Relaxed point defects in SmAsSr4S4 (I4/m)

Each is one defect in a periodic cell, named by the atoms that it adds and removes. Nearby atoms may have rearranged, and its site needn't be the most stable one. Unless it was free, the lattice is the bulk crystal's, which may come from another functional.

One S vacancy (As6S23Sm6Sr24), relaxed in r2SCAN+rVV10:
59
Lattice="0 -9.5146 -5.9745 -9.5146 9.5146 0 0 19.0291 -5.9745" pbc="T T T"
S -1.999 3.855 -8.96
Sr -0.938 6.646 -8.966
S -3.848 7.508 -8.961
Sr -2.867 10.46 -8.958
S -5.659 11.513 -8.962
Sr -8.563 12.381 -8.959
S -1.998 13.371 -8.962
Sm -4.756 14.267 -8.962
S -7.511 15.175 -8.962
S -3.857 17.029 -8.961
Sr -6.646 18.081 -8.962
As -9.512 19.03 -8.962
Sr -8.568 21.898 -8.961
Sr -6.635 8.561 -8.947
As -9.506 9.514 -8.945
Sr -1.895 -5.707 -5.974
S -0.913 -2.748 -5.973
Sr -3.825 -1.892 -5.974
S -6.763 -0.898 -5.991
Sm -0.093 0.033 -5.975
S -2.784 0.909 -5.974
Sr -5.722 1.9 -5.975
S -8.618 2.768 -5.976
Sr -1.898 3.819 -5.974
As -4.769 4.776 -5.974
Sr -7.637 5.712 -5.974
S -0.883 6.756 -5.973
Sr -3.742 7.613 -5.975
S -2.741 10.418 -5.973
Sr -5.719 11.382 -5.975
S -8.626 12.27 -5.974
Sr -1.886 13.321 -5.975
As -4.76 14.246 -5.975
Sr -7.618 15.217 -5.973
S -0.901 16.273 -5.977
Sr -3.809 17.128 -5.974
S -6.75 18.124 -5.959
Sm -9.501 19.035 -5.973
S -2.759 19.925 -5.974
Sr -5.704 20.917 -5.973
S -8.607 21.788 -5.974
As -4.76 23.785 -5.975
Sr -7.625 24.735 -5.976
Sr -0.948 -2.865 -2.991
Sr -2.874 0.949 -2.977
S -5.661 2.002 -2.988
S -2.002 3.856 -2.988
Sm -4.758 4.757 -2.984
S -7.513 5.663 -2.992
Sr -0.94 6.648 -2.979
S -3.851 7.514 -2.989
Sr -6.639 8.563 -3.003
As -9.51 9.517 -3.002
Sr -2.872 10.464 -3
S -5.661 11.514 -2.986
Sr -8.567 12.382 -2.99
Sm -4.754 14.268 -2.99
S -7.51 15.176 -2.982
Sm -0.001 0 -0.002
